Relaxed structures: P-4m2 Si3Ge(112) [diamond structure (110)] on Pa-3 SrN2O6(110)

2 cells of Si3Ge(112) on 1 of SrN2O6(110), with [11-1] along [001]; the film is strained by −0.7% and −0.9% in the plane and +0.5% along its normal. The learned potential PET-MAD placed the film on the substrate, for up to three pairs of terminations. DFT then relaxed up to 6 Å on each side of the interface, with the rest of the substrate held and the rest of the film rigid, and the same atoms of each slab alone.

The interface (Ge24H8N28O84Si72Sr14), relaxed in r2SCAN+rVV10:
230
Lattice="7.684 0 0 0 10.8668 0 0 0 57.6" pbc="T T F"
O 1.014 3.648 6.85
O 0.9 1.478 6.864
N 0.66 2.595 7.361
O 5.483 4.464 7.724
O 2.029 6.679 7.698
O 7.678 2.624 8.46
O 7.231 8.346 8.456
O 4.092 3.133 8.741
N 5.054 3.917 8.75
N 2.544 7.091 8.748
Sr 0.042 5.324 8.765
O 3.641 7.663 8.77
Sr 0 0.117 8.879
N 6.407 8.258 9.4
O 5.847 9.307 9.836
O 5.633 4.154 9.864
O 1.929 6.908 9.855
O 6.136 7.158 9.913
O 2.085 9.839 9.93
O 2.186 1.137 10.005
N 2.64 0.019 10.348
O 5.924 1.325 10.362
O 1.716 4.021 10.399
O 3.62 10.813 11.1
Sr 3.85 2.792 11.381
O 0.171 5.118 11.448
Sr 3.814 8.134 11.368
O 7.465 0.32 11.504
N 6.424 1.024 11.467
N 1.194 4.406 11.473
O 4.017 5.526 11.71
N 5.035 5.48 12.436
O 5.897 1.418 12.519
O 1.699 4.075 12.565
O 5.477 4.377 12.827
O 5.612 6.539 12.769
O 1.758 7.095 12.794
O 1.64 9.26 12.769
O 2.098 1.304 13.104
N 1.195 8.15 13.143
O 5.518 9.514 13.055
O 0.168 8.102 13.871
O 3.674 2.418 14.121
Sr 0 0 14.17
N 2.646 1.691 14.17
Sr 0 5.433 14.17
O 4.011 8.449 14.218
N 5.037 9.176 14.17
O 7.516 2.765 14.468
N 6.488 2.717 15.196
O 5.586 9.563 15.235
O 2.166 1.352 15.284
O 6.008 1.603 15.534
O 2.098 4.368 15.473
O 2.166 6.548 15.522
O 5.94 3.783 15.582
O 6.008 6.798 15.772
O 1.744 9.454 15.82
N 2.646 5.433 15.86
O 3.674 5.385 16.588
O 0.168 10.568 16.838
Sr 3.842 2.717 16.886
O 7.516 5.732 16.935
N 6.488 6.46 16.886
Sr 3.842 8.15 16.886
N 1.195 9.841 16.886
O 4.011 0.048 17.185
N 5.037 0 17.912
O 5.94 6.846 17.952
O 1.676 9.502 18
O 1.744 1.651 18.19
O 1.676 3.831 18.239
O 5.586 1.066 18.299
O 5.518 9.753 18.251
O 5.518 4.081 18.489
O 2.098 6.737 18.537
N 1.195 2.717 18.577
O 0.168 2.668 19.304
Sr 0 0 19.603
N 5.037 3.743 19.603
Sr 0 5.433 19.603
N 2.646 7.124 19.603
O 3.674 7.852 19.555
O 4.011 3.015 19.651
O 7.516 8.198 19.901
N 6.488 8.15 20.629
O 5.586 4.129 20.669
O 2.161 6.801 20.709
O 2.153 1.081 21.027
O 6.02 7.043 20.978
O 5.938 9.204 21.022
O 2.112 9.784 21.009
O 1.798 4.016 21.123
O 6.02 1.324 21.217
N 2.621 10.852 21.415
N 1.188 4.243 22.188
O 0.225 5.048 22.205
O 3.595 10.836 22.209
N 6.496 0.99 22.327
Sr 3.887 2.717 22.275
O 7.504 0.237 22.374
Sr 3.815 8.108 22.4
O 3.903 5.43 22.645
O 1.532 3.661 23.246
O 5.974 1.403 23.394
N 4.932 5.401 23.371
O 5.486 4.309 23.623
O 5.409 6.461 23.835
O 1.832 7.045 23.861
O 1.767 9.22 23.862
N 1.212 8.114 24.103
O 4.99 9.296 24.489
O 0.06 8.076 24.579
O 3.655 2.349 24.756
Sr 0.024 5.12 24.902
Sr 7.453 10.752 25
O 1.856 1.247 25.247
N 2.901 1.818 25.557
N 4.673 9.176 25.695
N 6.545 3.236 26.24
O 3.763 8.54 26.166
O 6.604 1.928 26.382
O 1.582 4.223 26.418
O 5.493 9.907 26.522
O 3.284 1.891 26.807
O 5.343 3.722 26.867
Ge 7.255 6.531 27.75
Si 1.447 4.976 27.815
Si 1.236 10.186 27.796
Si 5.463 4.976 28.006
Si 3.031 0.757 28.15
Ge 7.122 0.953 28.177
Si 5.123 10.534 28.167
Si 3.42 6.037 28.328
Si 1.382 3.727 29.894
Si 7.182 7.598 29.887
Si 1.324 9.072 29.888
Si 3.214 2.268 29.954
Si 7.15 2.382 30.049
Ge 5.149 3.669 30.011
Si 3.256 7.686 29.955
Ge 5.24 8.986 29.964
Ge 3.268 0.909 31.918
Si 7.135 0.93 31.908
Si 1.333 4.992 31.882
Ge 3.262 6.368 31.948
Si 7.121 6.369 31.896
Si 1.333 10.386 31.862
Si 5.229 10.419 31.901
Si 5.207 5.017 31.952
Si 7.083 2.267 33.846
Si 7.083 7.7 33.846
Si 3.297 2.295 33.876
Ge 1.34 3.643 33.869
Si 5.196 3.655 33.854
Si 3.297 7.728 33.876
Ge 1.34 9.076 33.869
Si 5.196 9.088 33.854
Si 3.284 0.938 35.802
Ge 7.112 0.926 35.817
Si 1.385 5.011 35.824
Si 5.171 4.984 35.794
Si 3.284 6.372 35.802
Ge 7.112 6.36 35.817
Si 1.385 10.445 35.824
Si 5.171 10.417 35.794
Si 3.259 2.267 37.742
Si 3.259 7.7 37.742
Si 7.157 2.295 37.773
Ge 5.2 3.643 37.765
Si 1.372 3.655 37.75
Si 7.157 7.728 37.773
Si 1.372 9.088 37.75
Ge 5.2 9.076 37.765
Ge 3.288 0.926 39.713
Si 7.144 0.938 39.698
Si 1.347 4.984 39.69
Si 5.245 5.011 39.721
Ge 3.288 6.36 39.713
Si 7.144 6.372 39.698
Si 1.347 10.417 39.69
Si 5.245 10.445 39.721
Si 7.119 2.267 41.638
Si 5.232 3.655 41.646
Si 7.119 7.7 41.638
Si 5.232 9.088 41.646
Si 3.333 2.295 41.669
Ge 1.375 3.643 41.661
Si 3.333 7.728 41.669
Ge 1.375 9.076 41.661
Si 3.32 0.938 43.594
Ge 7.148 0.926 43.609
Si 1.421 5.011 43.617
Si 5.207 4.984 43.586
Si 3.32 6.372 43.594
Ge 7.148 6.36 43.609
Si 1.421 10.445 43.617
Si 5.207 10.417 43.586
Si 3.281 2.277 45.523
Si 1.393 3.658 45.537
Si 3.281 7.711 45.523
Si 1.393 9.091 45.537
Si 7.179 2.293 45.565
Ge 5.223 3.644 45.553
Si 7.179 7.727 45.565
Ge 5.223 9.077 45.553
Ge 3.299 0.941 47.499
Si 7.152 0.936 47.477
Si 1.362 4.994 47.47
Si 5.25 5.013 47.505
Ge 3.299 6.374 47.499
Si 7.152 6.369 47.477
Si 1.362 10.427 47.47
Si 5.25 10.447 47.505
Si 3.327 2.324 49.438
Si 7.122 2.269 49.403
Ge 1.365 3.638 49.421
Si 5.241 3.648 49.406
Si 7.122 7.703 49.403
Si 3.327 7.757 49.438
Ge 1.365 9.072 49.421
Si 5.241 9.082 49.406
H 3.327 1.427 50.632
H 7.11 1.383 50.607
H 5.272 4.519 50.623
H 1.336 4.564 50.648
H 7.11 6.817 50.607
H 3.327 6.861 50.632
H 1.336 9.997 50.648
H 5.272 9.952 50.623

The strained slab of P-4m2 Si3Ge(112) [diamond structure (110)] alone (Ge24H8Si72), relaxed in r2SCAN+rVV10:
104
Lattice="7.684 0 0 0 10.8668 0 0 0 38.4" pbc="T T F"
Ge 6.959 1.323 7.712
Ge 6.958 6.756 7.712
Si 3.069 1.15 7.966
Si 3.068 6.583 7.965
Si 1.109 0.06 8.603
Si 5.07 0.12 8.573
Si 1.108 5.493 8.601
Si 5.07 5.554 8.572
Si 6.954 2.281 10.013
Si 3.065 2.397 9.972
Ge 5.044 3.721 10.046
Si 6.954 7.714 10.013
Si 3.065 7.83 9.972
Ge 5.045 9.154 10.047
Si 1.13 3.712 10.08
Si 1.13 9.145 10.081
Si 6.926 1.014 11.996
Ge 3.089 1.052 11.976
Si 1.149 5.088 12.01
Si 5.023 5.088 12.033
Si 6.926 6.447 11.996
Ge 3.089 6.485 11.976
Si 1.149 10.522 12.01
Si 5.023 10.521 12.033
Si 6.899 2.346 13.945
Si 6.899 7.78 13.945
Si 3.112 2.374 13.976
Ge 1.155 3.723 13.968
Si 5.012 3.735 13.954
Si 3.112 7.807 13.976
Ge 1.155 9.156 13.968
Si 5.012 9.168 13.954
Si 3.1 1.018 15.902
Ge 6.927 1.006 15.916
Si 1.2 5.091 15.924
Si 4.987 5.063 15.893
Ge 6.927 6.439 15.916
Si 3.1 6.451 15.902
Si 1.2 10.524 15.924
Si 4.987 10.497 15.893
Si 3.075 2.346 17.841
Si 1.188 3.735 17.85
Si 3.075 7.78 17.841
Si 1.188 9.168 17.85
Si 6.972 2.374 17.872
Ge 5.015 3.723 17.864
Si 6.972 7.807 17.872
Ge 5.015 9.156 17.864
Ge 3.103 1.006 19.812
Si 6.96 1.018 19.798
Si 1.163 5.063 19.789
Si 5.06 5.091 19.82
Ge 3.103 6.439 19.812
Si 6.96 6.451 19.798
Si 1.163 10.497 19.789
Si 5.06 10.524 19.82
Si 6.935 2.346 21.738
Si 5.048 3.735 21.746
Si 6.935 7.78 21.738
Si 5.048 9.168 21.746
Si 3.148 2.374 21.768
Ge 1.191 3.723 21.761
Si 3.148 7.807 21.768
Ge 1.191 9.156 21.761
Si 3.136 1.018 23.694
Ge 6.963 1.006 23.709
Si 1.236 5.091 23.716
Si 5.023 5.063 23.686
Ge 6.963 6.439 23.709
Si 3.136 6.451 23.694
Si 1.236 10.524 23.716
Si 5.023 10.497 23.686
Si 3.097 2.357 25.623
Si 1.208 3.737 25.637
Si 3.097 7.79 25.623
Si 1.208 9.171 25.637
Si 6.994 2.373 25.664
Ge 5.038 3.723 25.652
Si 6.994 7.806 25.664
Ge 5.038 9.157 25.652
Ge 3.115 1.02 27.599
Si 6.968 1.015 27.576
Si 1.178 5.073 27.569
Si 5.066 5.093 27.605
Si 6.968 6.448 27.576
Ge 3.115 6.454 27.599
Si 1.178 10.507 27.569
Si 5.066 10.526 27.605
Si 6.938 2.349 29.503
Si 3.142 2.403 29.537
Ge 1.18 3.718 29.52
Si 5.056 3.728 29.506
Si 3.142 7.837 29.537
Si 6.938 7.782 29.503
Ge 1.18 9.151 29.52
Si 5.056 9.161 29.506
H 3.143 1.507 30.732
H 6.925 1.463 30.707
H 1.152 4.643 30.748
H 5.087 4.598 30.722
H 3.143 6.94 30.732
H 6.925 6.896 30.707
H 5.087 10.032 30.722
H 1.152 10.077 30.748
